Relaxed surfaces of AgAu2Li3Ga6O12 (P-31m)

Miller indices refer to the conventional cell with roughly a = 5.1 Å, c = 11.0 Å. A slab's termination, or an adsorbate's site, needn't be the most stable one. Unless it was free, the lattice is the bulk crystal's, which may come from another functional.

A (2-1-12) slab (5 Ag, 10 Au, 30 Ga, 15 Li and 60 O atoms), relaxed in r2SCAN:
120
Lattice="8.8572 0 0 0 12.1299 0 0 0 25.4882" pbc="T T F"
O 0 7.926 7.146
O 2.948 8.087 7.303
O 5.909 8.087 7.303
Ga 1.47 6.934 7.728
Ga 7.387 6.934 7.728
Ga 4.429 6.984 7.766
O 2.938 5.568 7.928
O 5.919 5.568 7.928
O 0 5.48 8.021
Ag 0 9.946 8.012
Au 2.944 10.012 8.037
Au 5.913 10.012 8.037
Li 4.429 3.944 8.103
Li 1.425 3.956 8.138
Li 7.433 3.956 8.138
O 2.952 2.36 8.319
O 5.905 2.36 8.319
O 0 2.415 8.353
Ga 1.465 1.215 8.689
Ga 4.429 1.198 8.674
Ga 7.392 1.215 8.689
O 0 12.013 8.846
O 2.951 11.95 8.827
O 5.906 11.95 8.827
O 1.473 7.017 9.679
O 4.429 6.951 9.677
O 7.384 7.017 9.679
Ga 2.957 5.713 9.944
Ga 5.9 5.713 9.944
Ga 0 5.707 9.962
O 1.505 4.378 10.253
O 4.429 4.37 10.265
O 7.352 4.378 10.253
Au 1.475 8.93 10.436
Ag 4.429 8.94 10.426
Au 7.382 8.93 10.436
Li 0 2.884 10.454
Li 2.962 2.882 10.456
Li 5.895 2.882 10.456
O 1.491 1.292 10.646
O 4.429 1.31 10.625
O 7.366 1.292 10.646
Ga 0 12.092 10.871
Ga 2.959 12.096 10.895
Ga 5.899 12.096 10.895
O 1.476 10.836 11.222
O 7.382 10.836 11.222
O 4.429 10.896 11.254
O 0 5.83 11.906
O 2.951 5.9 11.94
O 5.906 5.9 11.94
Ga 1.471 4.616 12.264
Ga 4.429 4.621 12.273
Ga 7.386 4.616 12.264
O 0 3.284 12.597
O 2.939 3.3 12.568
O 5.918 3.3 12.568
Li 1.465 1.753 12.744
Li 4.429 1.753 12.744
Li 7.392 1.753 12.744
Ag 0 7.818 12.744
Au 2.954 7.818 12.744
Au 5.903 7.818 12.744
O 0 0.222 12.891
O 2.939 0.206 12.921
O 5.918 0.206 12.921
Ga 1.471 11.021 13.224
Ga 4.429 11.016 13.215
Ga 7.386 11.021 13.224
O 2.951 9.736 13.548
O 5.906 9.736 13.548
O 0 9.806 13.582
O 4.429 4.74 14.234
O 1.476 4.801 14.266
O 7.382 4.801 14.266
Ga 0 3.544 14.617
Ga 2.959 3.541 14.594
Ga 5.899 3.541 14.594
O 1.491 2.215 14.842
O 7.366 2.215 14.842
O 4.429 2.196 14.863
Li 0 0.623 15.035
Li 2.962 0.625 15.032
Li 5.895 0.625 15.032
Au 1.475 6.706 15.052
Ag 4.429 6.696 15.062
Au 7.382 6.706 15.052
O 1.505 11.259 15.235
O 4.429 11.266 15.223
O 7.352 11.259 15.235
Ga 0 9.93 15.526
Ga 2.957 9.923 15.544
Ga 5.9 9.923 15.544
O 1.473 8.619 15.809
O 7.384 8.619 15.809
O 4.429 8.686 15.811
O 0 3.623 16.642
O 2.951 3.686 16.661
O 5.906 3.686 16.661
Ga 1.465 2.292 16.799
Ga 4.429 2.309 16.814
Ga 7.392 2.292 16.799
O 0 1.092 17.136
O 2.952 1.146 17.169
O 5.905 1.146 17.169
Li 1.425 11.681 17.35
Li 7.433 11.681 17.35
Li 4.429 11.693 17.386
Au 2.944 5.624 17.452
Au 5.913 5.624 17.452
Ag 0 5.691 17.477
O 0 10.156 17.467
O 2.938 10.069 17.56
O 5.919 10.069 17.56
Ga 4.429 8.652 17.722
Ga 1.47 8.703 17.76
Ga 7.387 8.703 17.76
O 2.948 7.549 18.185
O 5.909 7.549 18.185
O 0 7.711 18.342

A (2-1-13) slab (5 Ag, 10 Au, 30 Ga, 15 Li and 60 O atoms), relaxed in r2SCAN with the first 48 atoms held:
120
Lattice="8.8572 0 0 4.4286 13.4098 0 0 0 24.0197" pbc="T T F"
Ag 4.429 7.56 10.528
Au 7.381 7.56 10.528
Au 10.333 7.56 10.528
O 8.857 4.332 11.394
O 2.952 4.392 11.436
O 5.905 4.392 11.436
Ga 1.47 3.064 11.545
Ga 7.387 3.064 11.545
O 4.429 11.973 11.503
O 7.364 11.956 11.528
O 10.351 11.956 11.528
Li 1.476 0.123 11.577
Li 4.429 0.123 11.577
Li 7.381 0.123 11.577
O 2.935 1.701 11.625
O 5.922 1.701 11.625
Ga 4.429 3.058 11.554
Ga 5.898 10.593 11.609
Ga 8.857 10.599 11.6
Ga 11.816 10.593 11.609
O 8.857 1.684 11.65
O 7.381 9.265 11.717
O 10.333 9.265 11.717
O 4.429 9.324 11.759
Au 2.952 6.097 12.625
Au 5.905 6.097 12.625
Ag 8.857 6.097 12.625
O 1.476 2.929 13.533
O 4.429 2.87 13.492
O 7.381 2.929 13.533
Ga 2.959 1.601 13.642
Ga 5.898 1.601 13.642
O 5.922 10.493 13.625
O 8.857 10.51 13.6
O 11.792 10.493 13.625
O 1.493 0.238 13.723
O 4.429 0.221 13.747
O 7.364 0.238 13.723
Ga 8.857 1.595 13.651
Ga 4.429 9.136 13.697
Ga 7.387 9.13 13.706
Ga 10.327 9.13 13.706
Li 4.429 12.071 13.674
Li 7.381 12.071 13.674
Li 10.333 12.071 13.674
O 2.952 7.802 13.814
O 5.905 7.802 13.814
O 8.857 7.862 13.856
O 8.857 7.245 7.154
O 2.954 7.321 7.266
O 5.904 7.321 7.266
O 2.952 1.501 7.401
O 5.905 1.501 7.401
O 8.857 1.498 7.416
Li 1.456 2.906 7.385
Li 4.429 2.882 7.354
Li 7.401 2.906 7.385
O 2.937 4.748 7.439
O 5.92 4.748 7.439
Ga 1.479 0.192 7.548
Ga 7.379 0.192 7.548
O 8.857 4.68 7.498
Ga 4.429 6.12 7.51
Ga 7.39 6.104 7.48
Ga 10.324 6.104 7.48
O 4.429 12.335 7.531
O 7.385 12.334 7.537
O 10.329 12.334 7.537
Ga 4.429 0.196 7.55
Ag 8.857 9.047 8.297
Au 5.897 9.022 8.391
Au 11.817 9.022 8.391
Ga 2.96 4.499 9.418
Ga 5.897 4.499 9.418
Ga 8.857 4.488 9.437
O 4.429 5.79 9.401
O 7.382 5.856 9.419
O 10.332 5.856 9.419
Ga 4.429 12.055 9.433
Ga 7.39 12.053 9.441
Ga 10.324 12.053 9.441
O 1.478 0.007 9.546
O 7.379 0.007 9.546
Li 2.957 1.537 9.494
Li 5.9 1.537 9.494
Li 8.857 1.515 9.493
O 1.5 3.174 9.545
O 7.357 3.174 9.545
O 4.429 0.029 9.554
O 4.429 3.157 9.564
O 5.904 10.695 9.595
O 8.857 10.73 9.625
O 11.81 10.695 9.595
Au 7.366 4.673 14.758
Au 10.348 4.673 14.758
Ag 4.429 4.782 14.763
Ga 5.9 13.387 15.645
Ga 11.814 13.387 15.645
O 2.947 1.301 15.725
O 5.91 1.301 15.725
O 8.857 1.312 15.696
Ga 2.963 7.613 15.744
Ga 5.894 7.613 15.744
Ga 8.857 7.566 15.713
O 4.429 9.066 15.67
Li 5.86 10.622 15.749
Li 11.854 10.622 15.749
Ga 8.857 13.375 15.656
O 7.366 8.945 15.774
O 10.348 8.945 15.774
Li 8.857 10.63 15.787
O 4.429 12.155 15.801
O 7.378 12.152 15.821
O 10.337 12.152 15.821
O 7.379 6.36 15.948
O 10.335 6.36 15.948
O 4.429 6.525 16.163
Au 3.032 3.282 16.663
Au 5.825 3.282 16.663
Ag 8.857 3.298 16.672
